Relaxed structures: P-4m2 InGaP2(100) [zincblende (110)] on F-43m InP(100)

3 cells of InGaP2(100) on 4 of InP(100), with [001] along [001]; the film is strained by +3.1% and −1.5% in the plane and −0.8% along its normal. The learned potential PET-MAD placed the film on the substrate, for up to three pairs of terminations. DFT then relaxed up to 6 Å on each side of the interface, with the rest of the substrate held and the rest of the film rigid, and the same atoms of each slab alone.

The interface (18 Ga, 50 In and 68 P atoms), relaxed in r2SCAN+rVV10:
136
Lattice="4.162 4.162 0 -8.3241 8.3241 0 0 0 60.48" pbc="T T F"
P 0.004 6.188 6.761
P -4.158 10.35 6.761
In -1.606 6.25 8.583
In 1.603 6.253 8.593
In -5.768 10.412 8.583
In -2.56 10.415 8.593
P -2.086 4.17 9.994
P 2.081 4.167 9.991
P -6.248 8.332 9.994
P -2.081 8.329 9.991
In -0.003 0.025 11.49
In -0.002 4.137 11.485
In -4.165 4.187 11.49
In -4.164 8.3 11.485
P 0 2.081 12.954
P -4.162 6.243 12.954
P 0 6.243 12.954
P -4.162 10.405 12.954
In -2.081 2.081 14.426
In 2.081 2.081 14.426
In -6.243 6.243 14.426
In -2.081 6.243 14.426
P -2.081 4.162 15.897
P 2.081 4.162 15.897
P -6.243 8.324 15.897
P -2.081 8.324 15.897
In 0 0 17.369
In -4.162 4.162 17.369
In 0 4.162 17.369
In -4.162 8.324 17.369
P 0 2.081 18.84
P -4.162 6.243 18.84
P 0 6.243 18.84
P -4.162 10.405 18.84
In -2.081 2.081 20.312
In 2.081 2.081 20.312
In -6.243 6.243 20.312
In -2.081 6.243 20.312
P -2.081 4.162 21.783
P 2.081 4.162 21.783
P -6.243 8.324 21.783
P -2.081 8.324 21.783
In 0 0 23.255
In -4.162 4.162 23.255
In 0 4.162 23.255
In -4.162 8.324 23.255
P 0 2.081 24.726
P -4.162 6.243 24.726
P 0 6.243 24.726
P -4.162 10.405 24.726
In -2.051 10.362 26.129
In 2.043 2.19 26.163
In -2.066 6.268 26.234
In 2.071 6.189 26.272
P -6.278 8.348 27.433
P -2.073 4.156 27.722
P -1.998 8.382 27.685
P 2.024 4.095 27.875
In -4.245 8.728 28.87
In -3.999 11.914 29.02
In -0.157 3.697 29.33
In -4.088 4.341 29.273
P -4.492 6.729 30.391
P 0.067 1.431 30.56
In -2.82 10.227 31.353
In -0.618 7.204 31.59
P -6.307 10.071 31.615
P -0.317 4.735 31.731
P -3.185 7.619 31.917
In 2.201 4.368 31.956
P -3.758 4.271 33.628
Ga -1.411 3.77 33.681
P -6.554 7.03 33.699
Ga -4.191 6.631 33.846
Ga -6.996 9.377 33.781
P -1 1.436 33.915
P -0.52 4.751 35.692
In -0.673 7.29 35.655
In -3.499 10.044 35.687
P -6.013 10.284 35.738
In 1.975 4.456 35.8
P -3.209 7.535 35.779
P -0.999 1.448 37.7
Ga -1.431 3.793 37.699
P -3.773 4.223 37.7
Ga -4.206 6.568 37.699
P -6.548 6.997 37.7
Ga -6.981 9.342 37.699
In 2.033 4.492 39.675
P -0.487 4.748 39.675
In -0.742 7.267 39.675
P -3.261 7.523 39.675
In -3.517 10.042 39.675
P -6.036 10.297 39.675
P -0.999 1.448 41.652
Ga -1.431 3.793 41.651
P -3.773 4.223 41.652
Ga -4.206 6.568 41.651
P -6.548 6.997 41.652
Ga -6.981 9.342 41.651
In 2.033 4.492 43.627
P -0.487 4.748 43.627
In -0.742 7.267 43.627
P -3.261 7.523 43.627
In -3.517 10.042 43.627
P -6.036 10.297 43.627
P -0.999 1.448 45.603
Ga -1.431 3.793 45.603
P -3.773 4.223 45.603
Ga -4.206 6.568 45.603
P -6.548 6.997 45.603
Ga -6.981 9.342 45.603
In 2.033 4.492 47.579
P -0.487 4.748 47.579
In -0.742 7.267 47.579
P -3.261 7.523 47.579
In -3.517 10.042 47.579
P -6.036 10.297 47.579
Ga -1.447 3.78 49.519
Ga -4.221 6.555 49.519
Ga -6.996 9.329 49.519
P -1.022 1.43 49.584
P -3.796 4.204 49.584
P -6.571 6.979 49.584
P -0.47 4.753 51.478
P -3.245 7.528 51.478
P -6.019 10.303 51.478
In 2.046 4.493 51.648
In -0.729 7.268 51.648
In -3.504 10.043 51.648
Ga -1.691 3.534 53.048
Ga -4.466 6.308 53.048
Ga -7.241 9.083 53.048
P -1.064 1.386 53.741
P -3.838 4.161 53.741
P -6.613 6.936 53.741

The strained slab of P-4m2 InGaP2(100) [zincblende (110)] alone (18 Ga, 18 In and 36 P atoms), relaxed in r2SCAN+rVV10:
72
Lattice="4.162 4.162 0 -8.3241 8.3241 0 0 0 35.84" pbc="T T F"
P -0.608 4.604 6.865
P -3.383 7.378 6.865
P -6.157 10.152 6.865
In 1.763 4.199 7.436
In -1.011 6.974 7.436
In -3.786 9.749 7.435
Ga -1.421 3.789 8.934
Ga -4.196 6.564 8.935
Ga -6.971 9.338 8.935
P -0.996 1.439 8.962
P -3.771 4.214 8.962
P -6.545 6.989 8.961
In 2.037 4.475 10.977
P -0.493 4.72 10.958
In -0.737 7.25 10.976
P -3.267 7.495 10.958
In -3.512 10.024 10.976
P -6.042 10.269 10.959
P -0.994 1.443 12.939
Ga -1.426 3.788 12.939
P -3.768 4.218 12.939
Ga -4.201 6.562 12.939
P -6.543 6.992 12.939
Ga -6.976 9.337 12.939
In 2.038 4.487 14.915
P -0.482 4.743 14.915
In -0.737 7.262 14.915
P -3.256 7.518 14.915
In -3.512 10.037 14.915
P -6.031 10.292 14.915
P -0.994 1.443 16.891
Ga -1.426 3.788 16.891
P -3.768 4.218 16.891
Ga -4.201 6.562 16.891
P -6.543 6.992 16.891
Ga -6.976 9.337 16.891
In 2.038 4.487 18.867
P -0.482 4.743 18.866
In -0.737 7.262 18.867
P -3.256 7.518 18.866
In -3.512 10.037 18.867
P -6.031 10.292 18.866
P -0.994 1.443 20.843
Ga -1.426 3.788 20.843
P -3.768 4.218 20.843
Ga -4.201 6.562 20.843
P -6.543 6.992 20.843
Ga -6.976 9.337 20.843
In 2.038 4.487 22.819
P -0.482 4.743 22.818
In -0.737 7.262 22.819
P -3.256 7.518 22.818
In -3.512 10.037 22.819
P -6.031 10.292 22.818
P -1.017 1.425 24.823
Ga -1.442 3.775 24.759
P -3.791 4.199 24.823
Ga -4.216 6.55 24.759
P -6.566 6.974 24.823
Ga -6.991 9.324 24.759
P -0.465 4.748 26.717
P -3.239 7.523 26.717
P -6.014 10.298 26.717
In 2.051 4.488 26.887
In -0.724 7.263 26.887
In -3.499 10.038 26.887
Ga -1.686 3.529 28.287
Ga -4.461 6.303 28.287
Ga -7.236 9.078 28.287
P -1.058 1.381 28.98
P -3.833 4.156 28.98
P -6.608 6.931 28.98

The interface (18 Ga, 50 In and 68 P atoms), relaxed in r2SCAN+rVV10:
136
Lattice="4.162 4.162 0 -8.3241 8.3241 0 0 0 60.48" pbc="T T F"
In -0.001 0.005 7.572
In -4.163 4.167 7.572
P 0.001 2.387 7.78
P 0.001 5.946 7.777
P -4.161 6.549 7.78
P -4.161 10.108 7.777
In -2.08 6.242 9.332
In 2.078 6.243 9.333
In -6.242 10.404 9.332
In -2.084 10.405 9.333
P -2.088 4.161 10.821
P 2.088 4.16 10.821
P -6.25 8.323 10.821
P -2.074 8.322 10.821
In 0 0 12.284
In -4.162 4.162 12.284
In 0 4.162 12.284
In -4.162 8.324 12.284
P 0 2.081 13.756
P -4.162 6.243 13.756
P 0 6.243 13.756
P -4.162 10.405 13.756
In -2.081 2.081 15.227
In 2.081 2.081 15.227
In -6.243 6.243 15.227
In -2.081 6.243 15.227
P -2.081 4.162 16.699
P 2.081 4.162 16.699
P -6.243 8.324 16.699
P -2.081 8.324 16.699
In 0 0 18.17
In -4.162 4.162 18.17
In 0 4.162 18.17
In -4.162 8.324 18.17
P 0 2.081 19.642
P -4.162 6.243 19.642
P 0 6.243 19.642
P -4.162 10.405 19.642
In -2.081 2.081 21.113
In 2.081 2.081 21.113
In -6.243 6.243 21.113
In -2.081 6.243 21.113
P -2.081 4.162 22.585
P 2.081 4.162 22.585
P -6.243 8.324 22.585
P -2.081 8.324 22.585
In 0 0 24.056
In -4.162 4.162 24.056
In 0 4.162 24.056
In -4.162 8.324 24.056
P -4.285 6.236 25.463
P 0.124 6.199 25.524
P 0.033 2.097 25.553
P -4.248 10.43 25.574
In -2.128 6.272 26.708
In -2.163 10.368 27.037
In -1.949 2.188 27.116
In 2.025 2.143 27.152
P -1.725 8.184 28.238
P -6.207 8.339 28.501
P -2.433 4.2 28.623
P 1.732 4.296 28.731
In -0.477 5.57 29.362
In -3.871 7.924 29.496
P 2.637 4.509 30.742
In -4.682 5.503 30.706
In -7.382 8.057 30.757
In -1.94 2.876 30.985
P -3.072 9.74 31.161
P -0.259 7.144 31.298
Ga 1.632 3.345 32.799
P -6.327 9.3 32.778
P -0.687 3.84 32.921
P -3.597 6.463 32.977
Ga -1.273 6.139 33.149
Ga -3.975 8.821 33.077
P 2.527 4.255 34.846
In -7.429 8.229 34.848
In -1.859 2.617 34.882
In -4.708 5.401 34.947
P -0.217 7.065 35.019
P -3.055 9.852 34.988
Ga 1.562 3.32 36.902
P -0.78 3.75 36.903
Ga -1.213 6.094 36.902
P -3.555 6.524 36.903
Ga -3.988 8.869 36.902
P -6.33 9.299 36.903
In -1.911 2.632 38.878
P 2.506 4.275 38.878
In -4.686 5.407 38.878
P -0.268 7.049 38.878
In -7.461 8.181 38.878
P -3.043 9.824 38.878
Ga 1.562 3.32 40.854
P -0.78 3.75 40.855
Ga -1.213 6.094 40.854
P -3.555 6.524 40.855
Ga -3.988 8.869 40.854
P -6.33 9.299 40.855
In -1.911 2.632 42.83
P 2.506 4.275 42.83
In -4.686 5.407 42.83
P -0.268 7.049 42.83
In -7.461 8.181 42.83
P -3.043 9.824 42.83
Ga 1.562 3.32 44.806
P -0.78 3.75 44.806
Ga -1.213 6.094 44.806
P -3.555 6.524 44.806
Ga -3.988 8.869 44.806
P -6.33 9.299 44.806
In -1.911 2.632 46.782
P 2.506 4.275 46.782
In -4.686 5.407 46.782
P -0.268 7.049 46.782
In -7.461 8.181 46.782
P -3.043 9.824 46.782
Ga 1.546 3.307 48.722
Ga -1.228 6.081 48.722
Ga -4.003 8.856 48.722
P -0.804 3.731 48.787
P -3.578 6.506 48.787
P -6.353 9.28 48.787
P 2.523 4.28 50.681
P -0.252 7.055 50.681
P -3.026 9.83 50.681
In -1.898 2.633 50.851
In -4.673 5.408 50.851
In -7.448 8.182 50.851
Ga 1.302 3.061 52.251
Ga -1.473 5.835 52.251
Ga -4.248 8.61 52.251
P -0.845 3.688 52.944
P -3.62 6.463 52.944
P -6.395 9.237 52.944

The interface (18 Ga, 50 In and 68 P atoms), relaxed in r2SCAN+rVV10:
136
Lattice="4.162 4.162 0 -8.3241 8.3241 0 0 0 60.48" pbc="T T F"
P 0.004 6.188 6.895
P -4.158 10.35 6.895
In -1.606 6.25 8.717
In 1.603 6.253 8.727
In -5.768 10.412 8.717
In -2.56 10.415 8.727
P -2.086 4.17 10.128
P 2.081 4.167 10.125
P -6.248 8.332 10.128
P -2.081 8.329 10.125
In -0.003 0.025 11.624
In -0.002 4.137 11.62
In -4.165 4.187 11.624
In -4.164 8.3 11.62
P 0 2.081 13.088
P -4.162 6.243 13.088
P 0 6.243 13.088
P -4.162 10.405 13.088
In -2.081 2.081 14.56
In 2.081 2.081 14.56
In -6.243 6.243 14.56
In -2.081 6.243 14.56
P -2.081 4.162 16.031
P 2.081 4.162 16.031
P -6.243 8.324 16.031
P -2.081 8.324 16.031
In 0 0 17.503
In -4.162 4.162 17.503
In 0 4.162 17.503
In -4.162 8.324 17.503
P 0 2.081 18.974
P -4.162 6.243 18.974
P 0 6.243 18.974
P -4.162 10.405 18.974
In -2.081 2.081 20.446
In 2.081 2.081 20.446
In -6.243 6.243 20.446
In -2.081 6.243 20.446
P -2.081 4.162 21.917
P 2.081 4.162 21.917
P -6.243 8.324 21.917
P -2.081 8.324 21.917
In 0 0 23.389
In -4.162 4.162 23.389
In 0 4.162 23.389
In -4.162 8.324 23.389
P 0 2.081 24.86
P -4.162 6.243 24.86
P 0 6.243 24.86
P -4.162 10.405 24.86
In -2.086 2.101 26.346
In 2.06 2.117 26.292
In -2.064 10.326 26.299
In -2.069 6.305 26.389
P -6.325 8.296 27.633
P 2.037 4.16 27.814
P -2.006 4.176 27.852
P -2.041 8.378 27.921
In -4.335 8.538 29.129
In -4.157 12.267 29.18
In 0.032 3.84 29.357
In -4.01 4.22 29.403
P -4.263 6.522 30.603
P 0.243 1.693 30.759
P -4.486 10.389 30.88
P 0.298 4.907 31.685
Ga -0.262 7.163 31.656
Ga -2.354 9.982 31.73
P -2.642 7.468 31.852
Ga 2.557 5.198 31.964
In -6.479 9.514 33.075
In -0.964 3.855 33.693
P -3.518 4.087 33.656
P -6.197 6.997 33.735
In -3.726 6.611 33.938
P -0.611 1.348 33.984
P -5.479 10.488 35.456
Ga -3.125 10.217 35.649
P 0.131 5.014 35.661
Ga -0.247 7.354 35.663
P -2.564 7.873 35.747
Ga 2.454 4.489 35.76
P -0.729 1.377 37.637
In -0.984 3.896 37.638
P -3.503 4.152 37.637
In -3.759 6.671 37.638
P -6.278 6.926 37.637
In -6.533 9.445 37.638
Ga 2.489 4.584 39.614
P 0.147 5.014 39.614
Ga -0.286 7.359 39.614
P -2.628 7.788 39.614
Ga -3.061 10.133 39.614
P -5.403 10.563 39.614
P -0.729 1.377 41.589
In -0.984 3.896 41.59
P -3.503 4.152 41.589
In -3.759 6.671 41.59
P -6.278 6.926 41.589
In -6.533 9.445 41.59
Ga 2.489 4.584 43.565
P 0.147 5.014 43.566
Ga -0.286 7.359 43.565
P -2.628 7.788 43.566
Ga -3.061 10.133 43.565
P -5.403 10.563 43.566
P -0.729 1.377 45.541
In -0.984 3.896 45.542
P -3.503 4.152 45.541
In -3.759 6.671 45.542
P -6.278 6.926 45.541
In -6.533 9.445 45.542
Ga 2.489 4.584 47.517
P 0.147 5.014 47.518
Ga -0.286 7.359 47.517
P -2.628 7.788 47.518
Ga -3.061 10.133 47.517
P -5.403 10.563 47.518
P -0.744 1.347 49.501
In -0.987 3.88 49.468
P -3.519 4.122 49.501
In -3.761 6.655 49.468
P -6.294 6.897 49.501
In -6.536 9.43 49.468
Ga 2.486 4.568 51.519
P 0.139 4.997 51.49
Ga -0.289 7.343 51.519
P -2.635 7.771 51.49
Ga -3.064 10.117 51.519
P -5.41 10.546 51.49
In -1.263 3.602 53.017
In -4.038 6.376 53.017
In -6.812 9.151 53.017
P -0.856 1.233 53.597
P -3.63 4.007 53.597
P -6.405 6.782 53.597

The strained slab of P-4m2 InGaP2(100) [zincblende (110)] alone (18 Ga, 18 In and 36 P atoms), relaxed in r2SCAN+rVV10:
72
Lattice="4.162 4.162 0 -8.3241 8.3241 0 0 0 35.84" pbc="T T F"
P 0.076 4.965 6.85
P -2.698 7.74 6.85
P -5.473 10.514 6.85
Ga 2.213 4.327 7.564
Ga -0.561 7.101 7.564
Ga -3.337 9.876 7.564
In -0.974 3.914 8.945
In -3.749 6.69 8.945
In -6.524 9.464 8.945
P -0.715 1.399 9.122
P -3.49 4.174 9.122
P -6.264 6.949 9.122
P 0.119 5.009 11.012
P -2.655 7.784 11.012
P -5.43 10.559 11.012
Ga 2.47 4.584 11.081
Ga -0.305 7.359 11.081
Ga -3.08 10.134 11.081
P -0.734 1.386 13.021
In -0.989 3.905 13.022
P -3.508 4.161 13.021
In -3.764 6.68 13.022
P -6.283 6.935 13.021
In -6.538 9.454 13.022
Ga 2.484 4.593 14.997
P 0.142 5.023 14.998
Ga -0.291 7.368 14.997
P -2.633 7.798 14.998
Ga -3.066 10.142 14.997
P -5.408 10.572 14.998
P -0.734 1.386 16.973
In -0.989 3.905 16.974
P -3.508 4.161 16.973
In -3.764 6.68 16.974
P -6.283 6.935 16.973
In -6.538 9.454 16.974
Ga 2.484 4.593 18.949
P 0.142 5.023 18.95
Ga -0.291 7.368 18.949
P -2.633 7.798 18.95
Ga -3.066 10.142 18.949
P -5.408 10.572 18.95
P -0.734 1.386 20.925
In -0.989 3.905 20.925
P -3.508 4.161 20.925
In -3.764 6.68 20.925
P -6.283 6.935 20.925
In -6.538 9.454 20.925
Ga 2.484 4.593 22.901
P 0.142 5.023 22.902
Ga -0.291 7.368 22.901
P -2.633 7.798 22.902
Ga -3.066 10.142 22.901
P -5.408 10.572 22.902
P -0.749 1.356 24.885
In -0.992 3.889 24.851
P -3.524 4.131 24.885
In -3.767 6.664 24.851
P -6.299 6.906 24.885
In -6.541 9.439 24.851
Ga 2.481 4.577 26.903
P 0.134 5.006 26.874
Ga -0.294 7.352 26.903
P -2.64 7.78 26.874
Ga -3.069 10.126 26.903
P -5.415 10.555 26.874
In -1.268 3.611 28.401
In -4.043 6.385 28.401
In -6.817 9.16 28.401
P -0.861 1.242 28.981
P -3.635 4.016 28.981
P -6.41 6.791 28.981
